Relaxed surfaces of ReNbO6 (P21)

Miller indices refer to the conventional cell with roughly a = 7.6 Å, b = 3.8 Å, c = 7.1 Å, beta = 104.6°. A slab's termination, or an adsorbate's site, needn't be the most stable one. Unless it was free, the lattice is the bulk crystal's, which may come from another functional.

A (001) slab (4 Nb, 24 O and 4 Re atoms), relaxed in r2SCAN+rVV10:
32
Lattice="3.8125 0 0 0 7.5612 0 0 0 27.963" pbc="T T F"
O 2.834 0.004 7.399
O 2.925 3.782 7.43
Nb 2.819 0.004 9.087
Re 3.005 3.783 9.104
O 2.774 2.012 9.397
O 0.945 3.781 9.443
O 2.775 5.555 9.393
O 0.903 0.006 9.741
O 2.821 3.783 11.39
O 0.869 1.767 11.746
O 0.87 5.773 11.695
O 2.838 7.551 11.676
Nb 0.934 3.765 12.048
Re 1.082 7.545 12.005
O 0.965 3.846 13.743
O 0.988 7.51 13.68
O 2.872 1.828 14.22
O 2.894 5.725 14.283
Nb 2.84 1.909 15.915
Re 2.988 5.691 15.958
O 2.775 3.907 16.217
O 0.932 5.684 16.287
O 2.776 7.462 16.268
O 0.915 1.891 16.573
O 2.809 5.667 18.222
O 2.851 1.893 18.52
O 0.868 0.119 18.57
O 0.868 3.662 18.566
Re 1.098 1.89 18.859
Nb 0.913 5.67 18.876
O 1.019 1.892 20.533
O 0.928 5.67 20.564

A (001) slab (6 Nb, 36 O and 6 Re atoms), relaxed in r2SCAN+rVV10 with the first 20 atoms held:
48
Lattice="3.8125 0 0 0 7.5612 0 0 0 34.7778" pbc="T T F"
O 0.993 7.509 13.678
O 0.962 3.844 13.758
O 2.869 1.83 14.205
O 2.899 5.726 14.285
Nb 2.834 1.915 15.9
Re 2.991 5.695 15.96
O 2.775 3.909 16.213
O 0.934 5.685 16.295
O 2.776 7.467 16.259
O 0.909 1.896 16.556
O 2.815 5.67 18.222
O 0.87 0.099 18.519
O 2.841 1.881 18.483
O 0.868 3.657 18.564
Re 1.085 1.87 18.818
Nb 0.927 5.65 18.877
O 0.993 1.84 20.493
O 0.962 5.735 20.573
O 2.869 3.721 21.02
O 2.899 0.056 21.1
O 2.835 0.005 7.4
O 2.927 3.779 7.441
Nb 2.821 0.004 9.088
Re 3.006 3.782 9.116
O 2.776 2.01 9.407
O 2.776 5.554 9.4
O 0.946 3.78 9.456
O 0.904 0.005 9.743
O 2.823 3.782 11.402
O 0.872 1.766 11.749
O 0.873 5.769 11.7
O 2.841 7.549 11.674
Re 1.084 7.542 12.004
Nb 0.934 3.762 12.062
Nb 2.841 3.803 22.716
Re 2.991 0.023 22.774
O 2.778 5.799 23.029
O 0.934 0.016 23.104
O 2.779 1.796 23.078
O 0.916 3.784 23.376
O 2.811 0 25.035
O 2.852 3.786 25.322
O 0.87 2.011 25.378
O 0.869 5.556 25.371
Nb 0.915 0.001 25.69
Re 1.099 3.783 25.662
O 1.021 3.786 27.337
O 0.929 7.56 27.378
